Relaxed surfaces of VCuTl2Se4 (C2)

Miller indices refer to the conventional cell with roughly a = 12.0 Å, b = 5.5 Å, c = 7.2 Å, beta = 118.2°. A slab's termination, or an adsorbate's site, needn't be the most stable one. Unless it was free, the lattice is the bulk crystal's, which may come from another functional.

A (001) slab (3 Cu, 12 Se, 6 Tl and 3 V atoms), relaxed in r2SCAN+rVV10:
24
Lattice="5.4882 0 0 -2.7441 6.0187 0 0 0 31.6087" pbc="T T F"
Tl 2.87 3.211 7.484
Se -0.136 0.525 7.715
Se 0.086 4.159 9.032
Cu -1.393 6.001 9.511
V 1.357 6.002 9.541
Se 2.803 1.786 10.164
Se 2.657 5.474 11.355
Tl -0.012 2.624 11.867
Tl -0.007 5.922 13.513
Se 2.66 3.082 13.989
Se 0.088 0.721 15.243
V 1.368 2.542 15.804
Cu 4.12 2.542 15.804
Se 0.088 4.363 16.366
Se 2.66 2.001 17.62
Tl 2.737 5.181 18.096
Tl -0.012 2.46 19.742
Se -0.087 5.628 20.254
Se 2.803 3.297 21.445
V -1.387 5.1 22.067
Cu 1.351 5.102 22.097
Se 0.086 0.925 22.577
Se -0.136 4.559 23.893
Tl 2.87 1.872 24.124

A (20-1) slab (3 Cu, 12 Se, 6 Tl and 3 V atoms), relaxed in r2SCAN+rVV10:
24
Lattice="5.4882 0 0 2.7441 6.7341 0 0 0 28.8594" pbc="T T F"
Se 2.85 1.297 7.415
Tl 5.451 3.363 7.619
Se 2.668 5.335 7.572
Cu 1.382 0.035 8.826
V 4.122 0.036 8.811
Se 5.413 1.437 10.099
Se 5.581 5.498 10.256
Tl 2.754 3.643 10.409
Tl 2.722 0.819 12.806
Se 2.826 5.641 12.934
Se 5.398 2.958 13.276
V 4.106 4.462 14.43
Cu 6.856 4.462 14.43
Se 5.398 5.967 15.583
Se 2.826 3.283 15.925
Tl 5.466 1.372 16.054
Tl 2.754 5.282 18.45
Se 5.581 3.426 18.603
Se 2.669 0.753 18.76
V 1.377 2.155 20.048
Cu 4.126 2.155 20.034
Tl 5.451 5.562 21.24
Se 2.668 3.589 21.287
Se 5.594 0.893 21.444

A (10-1) slab (3 Cu, 12 Se, 6 Tl and 3 V atoms), relaxed in r2SCAN+rVV10:
24
Lattice="5.4882 0 0 0 10.591 0 0 0 25.2151" pbc="T T F"
Se 5.418 9.942 7.315
Se 2.852 1.8 8.442
Tl 0.063 7.283 8.878
Cu 1.381 0.006 9.082
V 4.12 0.012 9.056
Tl 5.422 3.376 9.659
Se 2.853 8.8 9.738
Se 2.625 5.159 10.792
Se 5.416 0.613 10.89
Se 0.06 7.546 12.054
Tl 2.736 2.195 12.32
V 1.35 5.726 12.608
Cu 4.088 5.726 12.608
Tl 2.736 9.257 12.895
Se 0.06 3.906 13.161
Se 5.416 0.249 14.325
Se 2.625 6.294 14.423
Se 2.853 2.653 15.477
Tl 5.422 8.076 15.557
Cu 1.381 0.855 16.133
V 4.12 0.85 16.159
Tl 0.063 4.169 16.337
Se 2.852 9.652 16.773
Se 5.418 1.51 17.9

A (201) slab (4 Cu, 16 Se, 8 Tl and 4 V atoms), relaxed in r2SCAN+rVV10 with the first 12 atoms held:
32
Lattice="5.4882 0 0 -2.7441 11.3601 0 0 0 27.4021" pbc="T T F"
V 1.369 5.031 12.049
Cu 4.121 5.031 12.049
Tl -0.008 9.115 11.994
Tl -0.008 0.946 12.105
Se 2.661 3.587 13.276
Se 0.09 6.248 13.514
Se 2.834 8.844 13.888
Se 2.661 0.145 14.126
Tl -0.008 2.786 15.298
Tl 2.736 5.977 15.408
V -1.375 10.062 15.353
Cu 1.377 10.062 15.353
Se 0.012 10.397 7.031
Se -0.166 1.603 7.596
Cu 1.317 0.045 8.639
V 4.061 0.047 8.613
Tl 0.182 7.974 8.748
Tl 2.868 3.71 8.788
Se 2.586 9.817 9.726
Se 2.771 1.072 10.263
Se 0.092 3.776 10.615
Se 2.657 6.442 10.8
Se -0.087 8.65 16.602
Se -2.652 11.316 16.787
Se 2.771 2.66 17.139
Se -0.158 5.275 17.676
Tl 2.868 0.023 18.614
Tl 2.926 7.119 18.654
Cu 1.317 3.687 18.763
V 4.061 3.686 18.789
Se -0.166 2.129 19.806
Se 2.756 4.696 20.371
